Relaxed point defects in BiVO4 (I41/a)

Each is one defect in a periodic cell, named by the atoms that it adds and removes. Nearby atoms may have rearranged, and its site needn't be the most stable one. Unless it was free, the lattice is the bulk crystal's, which may come from another functional.

V in place of one O atom (Bi10O39V11, charge +7), loosely relaxed in r2SCAN:
60
Lattice="7.6823 2.5608 -5.8112 -2.5608 7.6823 -5.8112 7.6823 2.5608 5.8112" pbc="T T T"
O 6.608 9.922 -9.098
O 5.879 7.514 -8.308
V 5.138 9.069 -7.972
Bi 7.669 6.591 -7.276
O 6.181 9.588 -6.535
O 8.866 8.368 -6.409
O 3.942 8.615 -6.419
O 6.185 4.893 -6.025
O 6.394 7.332 -5.466
O 3.739 5.57 -5.284
V 5.196 8.74 -5.254
O 8.963 5.921 -5.247
O 1.095 7.274 -5.162
O 9.178 10.763 -5.071
V 5.27 6.035 -4.691
Bi 2.532 3.909 -4.424
Bi 7.769 3.942 -4.387
V -0.114 6.32 -4.376
V 10.259 6.38 -4.266
Bi 8.099 8.96 -4.258
V 10.348 11.713 -4.262
Bi 2.216 8.986 -4.221
O 4.563 7.622 -3.981
O 5.306 10.057 -4.024
O 0.691 5.136 -3.453
O 4.324 2.697 -3.444
O 10.75 4.892 -3.416
O 5.842 5.161 -3.398
O 9.742 7.889 -3.447
O 11.262 10.666 -3.175
O 1.601 2.148 -2.637
O 6.838 2.818 -2.603
O 3.22 5.096 -2.356
O 6.98 7.643 -2.375
O 1.868 7.768 -2.436
O 8.456 5.214 -2.313
O 12.013 7.583 -2.271
O 8.392 10.105 -2.303
Bi 5.005 3.926 -1.552
V 2.52 6.442 -1.513
V 2.528 1.126 -1.423
Bi 10.174 3.918 -1.405
V 7.636 6.429 -1.38
Bi 10.235 8.884 -1.411
V 12.74 6.405 -1.274
Bi 5.057 8.873 -1.277
O 3.677 1.996 -0.571
O 3.792 7.083 -0.553
O 1.211 0.489 -0.513
O 6.316 5.625 -0.53
O 11.391 5.597 -0.503
O 8.951 7.254 -0.504
O 8.841 4.625 0.514
O 14.102 4.742 0.466
O 6.327 8.129 0.465
O 3.935 4.3 0.656
Bi 5.092 6.274 1.388
V 8.117 4.124 1.936
O 6.805 5.083 2.294
O 5.805 2.693 3.567

V in place of one O atom (Bi10O39V11, charge -1), loosely relaxed in r2SCAN:
60
Lattice="7.6823 2.5608 -5.8112 -2.5608 7.6823 -5.8112 7.6823 2.5608 5.8112" pbc="T T T"
O 6.877 10.176 -9.205
O 5.941 7.577 -8.259
V 5.087 8.952 -7.537
Bi 7.645 6.398 -7.297
O 6.394 9.706 -6.492
O 3.855 8.214 -6.418
O 6.372 4.623 -6.279
O 9.016 8.249 -6.313
O 6.245 7.259 -5.356
O 11.558 12.274 -5.289
O 3.782 5.685 -5.229
O 8.923 5.731 -5.226
O 1.213 7.135 -5.231
O 9.059 10.802 -5.21
V 5.186 9.035 -5.136
Bi 2.567 3.829 -4.328
Bi 7.676 3.884 -4.335
V -0.046 6.35 -4.322
V 5.089 6.385 -4.348
V 10.243 6.41 -4.334
Bi 2.307 8.941 -4.266
V 10.3 11.575 -4.299
Bi 7.816 9.045 -4.198
O 4.412 7.89 -3.581
O 4.38 2.597 -3.407
O 0.749 5.076 -3.427
O 10.916 5.098 -3.383
O 5.89 5.167 -3.389
O 9.588 7.641 -3.328
O 11.062 10.332 -3.334
O 1.753 2.474 -2.452
O 6.857 2.666 -2.466
O 3.321 5.138 -2.389
O 6.939 7.644 -2.353
O 1.833 7.683 -2.38
O 8.43 5.087 -2.305
O 12.063 7.717 -2.305
O 8.383 10.23 -2.347
Bi 5.129 3.849 -1.48
V 2.564 6.399 -1.452
V 2.517 1.284 -1.438
Bi 10.21 3.848 -1.403
V 7.697 6.389 -1.413
V 12.822 6.407 -1.425
Bi 5.087 8.922 -1.363
Bi 10.297 8.962 -1.395
O 3.887 7.13 -0.564
O 1.236 0.563 -0.53
O 3.776 2.034 -0.522
O 11.544 5.683 -0.509
O 8.954 7.115 -0.489
O 6.48 5.596 -0.439
O 6.587 2.94 0.486
O 6.374 8.194 0.518
O 3.888 4.527 0.591
O 9.125 4.523 0.582
V 7.732 3.901 1.413
Bi 5.166 6.348 1.511
O 6.893 5.062 2.459
O 5.871 2.567 3.449

V in place of one O atom (Bi10O39V11, charge +2, atomic moments summing to 0.7 μB), loosely relaxed in r2SCAN:
60
Lattice="7.6823 2.5608 -5.8112 -2.5608 7.6823 -5.8112 7.6823 2.5608 5.8112" pbc="T T T"
O 6.871 10.129 -9.218
O 5.947 7.538 -8.311
V 5.054 8.934 -7.692
Bi 7.677 6.412 -7.271
O 6.329 9.708 -6.555
O 3.855 8.239 -6.483
O 6.366 4.616 -6.291
O 8.98 8.262 -6.302
O 6.27 7.254 -5.353
O 11.579 12.276 -5.277
O 3.81 5.747 -5.217
O 8.922 5.759 -5.211
O 1.177 7.104 -5.249
V 5.158 9.072 -5.235
O 9.119 10.743 -5.2
Bi 2.621 3.857 -4.313
Bi 7.679 3.92 -4.34
V -0.063 6.316 -4.336
V 5.124 6.416 -4.34
V 10.211 6.42 -4.298
Bi 7.929 9.015 -4.265
V 10.322 11.59 -4.296
Bi 2.269 8.949 -4.231
O 4.518 7.957 -3.645
O 4.374 2.576 -3.393
O 0.739 5.068 -3.444
O 10.889 5.081 -3.379
O 5.865 5.191 -3.411
O 9.55 7.765 -3.388
O 11.108 10.383 -3.306
O 6.831 2.703 -2.507
O 1.815 2.56 -2.36
O 3.312 5.152 -2.359
O 1.877 7.658 -2.354
O 8.315 10.241 -2.395
O 8.468 5.114 -2.312
O 6.933 7.552 -2.282
O 12.019 7.683 -2.315
V 2.508 1.286 -1.442
Bi 5.072 3.73 -1.432
Bi 10.266 3.835 -1.382
V 2.587 6.391 -1.416
V 7.735 6.358 -1.371
V 12.812 6.401 -1.417
Bi 5.087 8.917 -1.295
Bi 10.281 8.983 -1.333
O 1.223 0.585 -0.539
O 3.813 1.975 -0.525
O 11.563 5.671 -0.469
O 3.92 7.117 -0.545
O 9.007 7.093 -0.495
O 6.666 5.376 -0.265
O 6.367 8.137 0.502
O 6.469 2.839 0.569
O 3.812 4.492 0.579
O 9.212 4.492 0.643
V 7.536 4.292 1.087
Bi 5.049 6.363 1.569
O 6.883 5.076 2.463
O 5.83 2.55 3.486

V in place of one O atom (Bi10O39V11, charge +4, atomic moments summing to 2.8 μB), loosely relaxed in r2SCAN:
60
Lattice="7.6823 2.5608 -5.8112 -2.5608 7.6823 -5.8112 7.6823 2.5608 5.8112" pbc="T T T"
O 6.697 9.911 -9.061
O 5.747 7.488 -8.24
V 5.337 9.101 -7.755
Bi 7.496 6.478 -7.145
O 9.117 8.23 -6.432
O 3.949 8.671 -6.409
O 6.444 9.598 -6.411
O 6.434 4.62 -6.345
O 3.782 5.724 -5.357
O 8.967 10.786 -5.251
O 11.538 12.343 -5.307
O 8.874 5.879 -5.247
O 6.184 7.197 -5.244
V 5.19 8.758 -5.175
O 1.158 7.219 -5.12
Bi 2.59 4.049 -4.536
Bi 7.669 3.904 -4.362
V 10.247 11.617 -4.371
V -0.094 6.305 -4.348
V 10.215 6.375 -4.312
Bi 8.072 8.93 -4.323
Bi 2.221 8.998 -4.218
V 4.932 6.272 -4.107
O 5.6 10.132 -3.887
O 4.292 7.923 -3.635
O 5.899 4.962 -3.465
O 4.301 2.575 -3.427
O 10.711 4.948 -3.424
O 0.667 5.072 -3.449
O 9.682 7.801 -3.405
O 10.968 10.406 -3.426
O 3.49 5.423 -2.653
O 1.585 2.313 -2.576
O 6.893 2.766 -2.497
O 6.845 7.568 -2.384
O 1.749 7.796 -2.389
O 8.333 10.104 -2.392
O 8.384 5.232 -2.307
O 12.023 7.622 -2.334
Bi 5.122 3.834 -1.673
V 2.574 6.488 -1.58
V 2.525 1.156 -1.49
V 7.623 6.43 -1.365
V 12.789 6.408 -1.388
Bi 5.069 8.936 -1.352
Bi 10.343 8.961 -1.45
Bi 10.202 3.91 -1.337
O 3.689 1.957 -0.604
O 3.809 7.168 -0.59
O 8.983 7.288 -0.564
O 1.28 0.5 -0.533
O 6.342 5.556 -0.515
O 11.483 5.653 -0.477
O 8.897 4.736 0.527
O 6.364 8.121 0.454
O 3.886 4.333 0.614
Bi 5.085 6.277 1.335
V 8.198 4.196 1.966
O 6.766 5.016 2.296
O 5.737 2.581 3.476

V in place of one O atom (Bi10O39V11, charge +6, atomic moments summing to 0.9 μB), loosely relaxed in r2SCAN:
60
Lattice="7.6823 2.5608 -5.8112 -2.5608 7.6823 -5.8112 7.6823 2.5608 5.8112" pbc="T T T"
O 6.654 9.949 -9.117
O 5.857 7.504 -8.259
V 5.143 9.057 -7.868
Bi 7.655 6.565 -7.282
O 6.231 9.7 -6.494
O 8.862 8.349 -6.414
O 3.91 8.592 -6.421
O 6.172 4.894 -6.026
O 6.386 7.325 -5.482
O 3.733 5.594 -5.286
O 8.962 5.902 -5.251
V 5.231 8.743 -5.299
O 1.123 7.269 -5.17
O 9.109 10.775 -5.123
V 5.241 6.076 -4.652
Bi 2.541 3.922 -4.433
V -0.113 6.335 -4.375
Bi 7.742 3.91 -4.338
V 10.259 6.374 -4.279
Bi 8.089 8.961 -4.274
V 10.318 11.688 -4.295
Bi 2.237 8.971 -4.227
O 5.313 10.073 -4.017
O 4.577 7.633 -3.944
O 0.677 5.133 -3.451
O 4.323 2.684 -3.444
O 10.777 4.903 -3.433
O 5.83 5.147 -3.396
O 9.722 7.876 -3.45
O 11.183 10.604 -3.262
O 1.602 2.15 -2.629
O 6.842 2.822 -2.546
O 3.224 5.103 -2.367
O 6.98 7.637 -2.375
O 1.881 7.752 -2.442
O 8.456 5.21 -2.319
O 12.012 7.592 -2.285
O 8.38 10.105 -2.312
Bi 5.029 3.898 -1.567
V 2.521 6.43 -1.51
V 2.524 1.125 -1.42
Bi 10.182 3.915 -1.399
V 7.641 6.426 -1.382
Bi 10.241 8.894 -1.431
V 12.746 6.424 -1.274
Bi 5.051 8.877 -1.283
O 3.679 1.993 -0.571
O 1.218 0.482 -0.507
O 6.328 5.621 -0.531
O 11.411 5.625 -0.483
O 3.788 7.085 -0.549
O 8.962 7.253 -0.515
O 8.867 4.638 0.511
O 14.102 4.725 0.47
O 6.33 8.133 0.467
O 3.922 4.328 0.641
Bi 5.093 6.292 1.396
V 8.132 4.121 1.928
O 6.807 5.072 2.291
O 5.818 2.689 3.591

V in place of one Bi atom (Bi9O40V11, charge +2), loosely relaxed in r2SCAN:
60
Lattice="7.6823 2.5608 -5.8112 -2.5608 7.6823 -5.8112 7.6823 2.5608 5.8112" pbc="T T T"
O 6.702 10.422 -9.374
O 5.837 7.718 -8.219
Bi 7.573 6.355 -7.407
V 5.142 8.998 -7.269
O 6.302 4.612 -6.589
O 3.827 8.282 -6.403
O 9.028 8.141 -6.313
O 6.457 9.636 -6.342
O 3.909 5.717 -5.258
O 1.218 7.087 -5.257
O 6.423 7.099 -5.261
O 9.107 10.924 -5.305
O 6.74 2.646 -4.833
O 8.618 5.022 -4.841
V 10.168 6.163 -4.434
Bi 7.754 8.959 -4.405
V 10.347 11.751 -4.397
Bi 2.5 3.901 -4.29
V 5.227 6.321 -4.33
V -0.098 6.473 -4.332
Bi 2.623 8.893 -4.291
V 7.698 3.834 -3.891
O 6.097 4.945 -3.547
O 9.433 7.377 -3.53
O 5.891 10.199 -3.487
O 11.05 10.506 -3.505
O 4.37 2.572 -3.383
O 11.003 5.112 -3.396
O 0.653 5.163 -3.432
O 4.467 7.625 -3.428
O 1.805 2.615 -2.457
O 11.955 7.732 -2.477
O 8.533 10.225 -2.451
O 3.357 5.169 -2.387
O 1.757 7.626 -2.389
O 6.971 7.663 -2.421
O 7.035 2.712 -2.288
O 8.33 4.953 -2.292
V 2.591 1.274 -1.599
V 12.757 6.424 -1.623
Bi 5.224 9.008 -1.598
V 7.661 6.365 -1.48
Bi 5.084 3.804 -1.356
V 2.56 6.399 -1.437
Bi 10.248 8.97 -1.372
Bi 10.295 3.89 -1.345
O 1.351 0.514 -0.785
O 6.344 5.73 -0.554
O 8.956 7.072 -0.596
O 3.695 2.04 -0.476
O 11.604 5.692 -0.535
O 3.776 7.206 -0.504
O 6.418 3.116 0.538
O 3.744 4.481 0.524
O 8.965 4.556 0.55
O 6.393 8.278 0.541
Bi 5.043 6.387 1.403
V 7.686 3.832 1.456
O 6.916 5.144 2.322
O 5.868 2.51 3.355

V in place of one Bi atom (Bi9O40V11, charge +1, atomic moments summing to 1 μB), loosely relaxed in r2SCAN:
60
Lattice="7.6823 2.5608 -5.8112 -2.5608 7.6823 -5.8112 7.6823 2.5608 5.8112" pbc="T T T"
O 6.765 10.357 -9.34
O 5.875 7.659 -8.226
Bi 7.611 6.363 -7.374
V 5.132 8.984 -7.336
O 6.267 4.637 -6.542
O 3.858 8.28 -6.425
O 6.374 9.638 -6.372
O 8.977 8.23 -6.333
O 9.278 11.028 -5.367
O 3.895 5.721 -5.267
O 1.241 7.102 -5.251
O 6.432 7.118 -5.245
O 6.647 2.43 -4.933
O 8.655 5.1 -4.848
Bi 2.519 3.897 -4.316
V 10.099 6.178 -4.31
V 5.2 6.332 -4.339
V -0.077 6.469 -4.34
Bi 2.63 8.886 -4.298
Bi 7.669 8.918 -4.339
V 10.412 11.731 -4.303
V 7.712 3.898 -3.868
O 6.063 4.979 -3.545
O 5.844 10.204 -3.455
O 4.359 2.608 -3.355
O 11.011 5.076 -3.371
O 0.671 5.169 -3.42
O 9.368 7.452 -3.417
O 4.453 7.621 -3.426
O 11.097 10.368 -3.426
O 11.971 7.729 -2.525
O 8.522 10.215 -2.52
O 1.832 2.616 -2.416
O 6.988 2.704 -2.362
O 3.322 5.142 -2.394
O 1.821 7.656 -2.396
O 6.923 7.734 -2.416
O 8.375 4.949 -2.312
V 2.627 1.264 -1.613
V 12.738 6.439 -1.604
V 7.669 6.401 -1.531
Bi 5.167 9.046 -1.472
Bi 10.259 8.984 -1.483
Bi 5.063 3.796 -1.421
Bi 10.329 3.885 -1.37
V 2.566 6.398 -1.441
O 1.414 0.497 -0.742
O 3.848 1.941 -0.582
O 6.414 5.741 -0.59
O 11.469 5.784 -0.61
O 8.919 7.089 -0.593
O 3.837 7.118 -0.518
O 3.536 4.372 0.477
O 6.393 3.158 0.551
O 9.003 4.525 0.567
O 6.375 8.253 0.551
Bi 5.085 6.463 1.449
V 7.688 3.839 1.458
O 6.968 5.149 2.354
O 5.837 2.518 3.405

Bi in place of one O atom (Bi11O39V10, charge +1), loosely relaxed in r2SCAN:
60
Lattice="7.6823 2.5608 -5.8112 -2.5608 7.6823 -5.8112 7.6823 2.5608 5.8112" pbc="T T T"
O 6.96 10.168 -9.187
O 5.798 7.699 -8.166
V 5.043 8.969 -7.277
Bi 7.697 6.395 -7.225
O 8.936 8.254 -6.479
O 3.762 8.22 -6.379
O 6.403 4.598 -6.262
O 6.233 9.768 -6.271
O 3.841 5.636 -5.338
O 1.235 7.122 -5.27
O 6.465 7.156 -5.271
O 8.977 10.771 -5.303
O 8.951 5.668 -5.244
O 11.548 12.17 -5.25
Bi 2.625 3.866 -4.353
V 5.186 6.311 -4.412
Bi 8.008 8.749 -4.362
Bi 2.512 8.882 -4.396
V 10.193 11.51 -4.361
Bi 7.695 3.835 -4.338
V 10.297 6.268 -4.308
V -0.02 6.359 -4.323
Bi 12.567 9.007 -4.163
Bi 5.446 10.053 -4.092
O 4.335 2.535 -3.454
O 5.887 5.035 -3.475
O 11.07 4.96 -3.438
O 0.761 5.131 -3.417
O 4.456 7.464 -3.407
O 10.812 10.2 -3.395
O 9.609 7.426 -3.229
O 1.777 2.498 -2.351
O 6.858 2.518 -2.425
O 8.513 5.037 -2.416
O 3.28 5.074 -2.422
O 7.012 7.625 -2.428
O 1.906 7.703 -2.428
O 8.257 10.228 -2.364
O 12.108 7.696 -2.326
V 7.823 6.397 -1.585
Bi 5.041 3.746 -1.489
Bi 10.33 3.809 -1.485
V 2.581 6.374 -1.548
V 2.506 1.246 -1.401
V 12.858 6.398 -1.41
Bi 10.252 8.928 -1.322
Bi 5.097 8.769 -1.137
O 6.531 5.607 -0.611
O 11.567 5.618 -0.551
O 1.215 0.491 -0.507
O 3.829 1.982 -0.515
O 3.827 7.047 -0.502
O 8.965 7.147 -0.537
O 6.28 3.269 0.374
O 9.059 4.707 0.443
O 3.776 4.551 0.576
O 6.352 8.147 0.6
V 7.382 4.692 0.825
O 6.926 5.388 2.291
O 6.003 2.606 3.523

Bi in place of one O atom (Bi11O39V10, charge +3), loosely relaxed in r2SCAN:
60
Lattice="7.6823 2.5608 -5.8112 -2.5608 7.6823 -5.8112 7.6823 2.5608 5.8112" pbc="T T T"
O 6.958 10.178 -9.204
O 5.791 7.725 -8.162
Bi 7.684 6.382 -7.252
V 5.088 8.99 -7.221
O 8.974 8.18 -6.39
O 6.405 4.537 -6.332
O 3.839 8.239 -6.308
O 6.299 9.722 -6.179
O 9.013 5.615 -5.292
O 3.835 5.655 -5.334
O 1.235 7.075 -5.253
O 8.964 10.739 -5.31
O 6.473 7.095 -5.245
O 11.567 12.145 -5.235
V 5.157 6.349 -4.38
V 10.302 6.27 -4.354
Bi 8.006 8.693 -4.422
Bi 2.399 8.817 -4.403
V 10.173 11.523 -4.377
Bi 7.663 3.828 -4.335
Bi 2.655 3.908 -4.333
V -0.038 6.342 -4.303
Bi 12.531 9.03 -4.119
Bi 5.335 10.232 -3.921
O 4.345 2.573 -3.484
O 5.828 5.044 -3.465
O 11.055 5.011 -3.408
O 0.767 5.166 -3.364
O 4.419 7.558 -3.434
O 9.636 7.609 -3.431
O 10.792 10.28 -3.348
O 8.521 5.129 -2.481
O 8.096 10.233 -2.487
O 6.927 2.566 -2.352
O 3.29 5.086 -2.397
O 6.999 7.598 -2.438
O 1.881 7.684 -2.375
O 1.752 2.522 -2.35
O 12.075 7.692 -2.296
V 7.789 6.385 -1.572
Bi 5.053 3.71 -1.483
Bi 10.311 3.804 -1.456
V 2.572 6.36 -1.501
V 12.88 6.37 -1.489
V 2.458 1.229 -1.438
Bi 10.254 8.942 -1.311
Bi 5.14 8.73 -1.094
O 3.851 1.859 -0.587
O 6.488 5.53 -0.623
O 11.674 5.563 -0.572
O 8.981 7.154 -0.597
O 1.192 0.462 -0.512
O 3.809 7.014 -0.479
O 9.062 4.746 0.426
O 6.377 3.2 0.484
O 3.848 4.444 0.539
O 6.365 8.075 0.623
V 7.402 4.764 0.828
O 6.907 5.488 2.273
O 6.092 2.632 3.338

Bi in place of one O atom (Bi11O39V10, charge +5), loosely relaxed in r2SCAN:
60
Lattice="7.6823 2.5608 -5.8112 -2.5608 7.6823 -5.8112 7.6823 2.5608 5.8112" pbc="T T T"
O 6.85 10.101 -9.13
O 5.793 7.635 -8.319
V 5.181 9.029 -7.533
Bi 7.686 6.379 -7.279
O 6.431 9.655 -6.488
O 9.108 8.213 -6.392
O 6.428 4.59 -6.275
O 4.096 8.427 -6.264
O 3.809 5.608 -5.266
O 9.076 10.782 -5.288
O 8.954 5.795 -5.235
O 1.151 7.081 -5.212
O 6.279 7.179 -5.16
O 11.588 12.248 -5.233
Bi 5.305 9.252 -4.571
Bi 7.713 3.904 -4.352
Bi 8.284 8.886 -4.358
Bi 2.552 3.831 -4.288
V -0.107 6.31 -4.273
V 5.103 6.253 -4.295
V 10.288 6.326 -4.325
Bi 2.169 8.837 -4.322
V 10.251 11.605 -4.325
Bi 12.525 8.995 -4.175
O 4.315 2.603 -3.422
O 5.882 5.029 -3.39
O 10.909 4.96 -3.417
O 0.723 5.096 -3.378
O 4.325 7.554 -3.402
O 9.786 7.761 -3.389
O 10.873 10.359 -3.32
O 6.864 2.602 -2.496
O 3.333 5.085 -2.465
O 7.037 7.671 -2.453
O 8.148 10.25 -2.522
O 8.5 5.208 -2.432
O 1.783 7.709 -2.379
O 1.741 2.595 -2.322
O 12.082 7.7 -2.257
V 2.617 6.399 -1.562
V 2.467 1.247 -1.493
Bi 4.987 3.708 -1.545
V 7.791 6.474 -1.547
Bi 10.337 3.866 -1.399
V 12.878 6.375 -1.412
Bi 10.337 8.901 -1.255
Bi 5.097 8.914 -1.143
O 3.839 1.872 -0.604
O 3.841 7.073 -0.561
O 9.059 7.15 -0.599
O 1.237 0.541 -0.508
O 6.565 5.627 -0.464
O 11.622 5.598 -0.5
O 6.439 3.164 0.609
O 3.867 4.374 0.551
O 6.322 8.113 0.582
O 8.959 4.417 0.689
V 7.293 4.644 0.83
O 6.866 5.323 2.313
O 5.963 2.599 3.445

Bi in place of one O atom (Bi11O39V10, charge -1), loosely relaxed in r2SCAN:
60
Lattice="7.6823 2.5608 -5.8112 -2.5608 7.6823 -5.8112 7.6823 2.5608 5.8112" pbc="T T T"
O 6.961 10.136 -9.205
O 5.797 7.607 -8.223
V 5.09 8.959 -7.385
Bi 7.687 6.397 -7.243
O 8.835 8.282 -6.556
O 6.29 9.729 -6.47
O 6.436 4.555 -6.311
O 3.867 8.287 -6.346
O 3.859 5.617 -5.322
O 1.31 7.174 -5.281
O 6.445 7.152 -5.285
O 8.969 10.742 -5.286
O 11.49 12.153 -5.287
O 8.835 5.687 -5.172
Bi 2.584 3.831 -4.371
Bi 7.704 3.774 -4.379
V 5.198 6.298 -4.404
V 0.049 6.38 -4.378
Bi 7.962 8.773 -4.382
Bi 2.73 9.078 -4.385
V 10.206 11.483 -4.361
V 10.127 6.258 -4.153
Bi 12.593 8.967 -4.205
Bi 5.559 10.16 -3.776
O 4.325 2.515 -3.478
O 11.029 4.95 -3.495
O 5.929 5.003 -3.519
O 0.805 5.194 -3.406
O 10.895 10.187 -3.405
O 4.483 7.393 -3.334
O 9.466 7.271 -2.864
O 6.82 2.534 -2.453
O 1.94 7.708 -2.464
O 8.55 4.929 -2.444
O 3.272 5.035 -2.43
O 6.978 7.599 -2.359
O 12.139 7.69 -2.373
O 1.789 2.535 -2.296
O 8.429 10.195 -2.324
Bi 5.071 3.799 -1.554
V 2.535 6.355 -1.59
V 8.024 6.431 -1.649
Bi 10.341 3.743 -1.534
V 2.564 1.241 -1.419
V 12.783 6.415 -1.381
Bi 10.215 9.02 -1.265
Bi 5.201 8.667 -1.227
O 6.642 5.548 -0.724
O 3.857 2.029 -0.584
O 11.462 5.666 -0.526
O 3.751 6.98 -0.524
O 1.364 0.48 -0.436
O 8.905 7.236 -0.386
O 9.059 4.675 0.362
O 5.961 3.466 0.504
O 6.397 8.145 0.617
V 7.365 4.633 0.735
O 3.46 4.654 0.734
O 7.046 5.484 2.156
O 5.763 2.595 3.527

Bi in place of one O atom (Bi11O39V10, charge +4, atomic moments summing to 0.9 μB), loosely relaxed in r2SCAN:
60
Lattice="7.6823 2.5608 -5.8112 -2.5608 7.6823 -5.8112 7.6823 2.5608 5.8112" pbc="T T T"
O 6.951 10.18 -9.175
O 5.781 7.712 -8.184
Bi 7.678 6.351 -7.292
V 5.059 8.976 -7.246
O 3.788 8.25 -6.356
O 8.996 8.157 -6.412
O 6.402 4.484 -6.344
O 6.252 9.627 -6.141
O 9.009 5.639 -5.272
O 3.838 5.703 -5.275
O 6.464 7.031 -5.309
O 9.008 10.713 -5.298
O 1.191 7.043 -5.246
O 11.576 12.141 -5.202
Bi 8.081 8.739 -4.457
V 5.177 6.412 -4.388
Bi 2.298 8.808 -4.424
Bi 2.638 3.873 -4.321
Bi 7.675 3.864 -4.313
V -0.062 6.324 -4.259
V 10.307 6.273 -4.345
V 10.182 11.53 -4.342
Bi 12.513 9.002 -4.071
Bi 5.306 10.001 -3.947
O 4.525 7.892 -3.62
O 4.354 2.607 -3.469
O 9.669 7.658 -3.451
O 11.032 5.008 -3.376
O 0.756 5.128 -3.353
O 5.859 5.151 -3.434
O 10.795 10.31 -3.302
O 8.537 5.129 -2.489
O 3.335 5.151 -2.464
O 7.024 7.657 -2.478
O 8.12 10.248 -2.5
O 1.745 2.527 -2.374
O 1.893 7.691 -2.389
O 6.933 2.604 -2.344
O 12.056 7.688 -2.256
V 7.78 6.414 -1.627
V 2.455 1.231 -1.461
Bi 5.049 3.723 -1.508
V 12.88 6.335 -1.499
V 2.583 6.37 -1.514
Bi 10.301 3.813 -1.436
Bi 10.257 8.922 -1.293
Bi 5.147 8.771 -1.022
O 3.836 1.883 -0.605
O 11.668 5.539 -0.566
O 6.494 5.601 -0.647
O 8.968 7.078 -0.584
O 1.209 0.482 -0.495
O 3.82 7.01 -0.501
O 6.458 3.197 0.528
O 3.868 4.406 0.55
O 9.055 4.545 0.576
O 6.344 8.066 0.662
V 7.368 4.818 0.779
O 6.834 5.386 2.301
O 6.083 2.609 3.307

Bi in place of one V atom (Bi11O40V9, charge -2), loosely relaxed in r2SCAN:
60
Lattice="7.6823 2.5608 -5.8112 -2.5608 7.6823 -5.8112 7.6823 2.5608 5.8112" pbc="T T T"
O 6.968 10.272 -9.31
O 5.859 7.873 -8.126
Bi 7.647 6.483 -7.338
V 5.054 9.06 -7.179
O 6.444 4.605 -6.356
O 3.808 8.176 -6.357
O 8.935 8.3 -6.364
O 6.294 9.821 -6.218
O 3.881 5.689 -5.344
O 1.245 7.107 -5.338
O 6.394 7.175 -5.273
O 9.033 10.784 -5.294
O 8.942 5.687 -5.229
O 11.556 12.243 -5.219
Bi 7.684 3.842 -4.362
Bi 2.636 3.856 -4.411
V -0.01 6.407 -4.376
V 5.133 6.388 -4.379
Bi 2.49 8.95 -4.418
V 10.24 6.391 -4.344
Bi 7.699 8.889 -4.311
V 10.252 11.536 -4.341
O 5.843 5.093 -3.492
O 4.351 2.551 -3.44
O 11.018 5.131 -3.444
O 0.744 5.184 -3.426
O 4.38 7.603 -3.425
O 9.541 7.644 -3.382
O 10.949 10.284 -3.374
O 6.03 9.838 -3.285
O 1.697 2.444 -2.507
O 6.918 2.605 -2.361
O 3.222 5.094 -2.357
O 8.444 5.082 -2.361
O 1.896 7.708 -2.363
O 12.018 7.716 -2.359
O 8.449 10.212 -2.361
O 6.956 7.508 -2.324
V 2.47 1.22 -1.531
V 2.56 6.404 -1.456
V 12.897 6.471 -1.535
Bi 5.147 8.883 -1.532
Bi 10.242 8.961 -1.455
Bi 5.05 3.813 -1.378
Bi 10.326 3.872 -1.376
V 7.749 6.313 -1.374
O 1.235 0.516 -0.552
O 3.666 2.01 -0.582
O 11.709 5.663 -0.59
O 3.864 7.065 -0.548
O 8.998 7.178 -0.546
O 6.517 5.545 -0.403
O 6.031 2.911 0.353
O 9.355 4.765 0.364
O 3.785 4.584 0.523
O 6.416 8.19 0.534
Bi 7.683 3.846 1.454
Bi 5.102 6.479 1.508
O 6.747 5.508 2.548
O 5.977 2.676 3.309
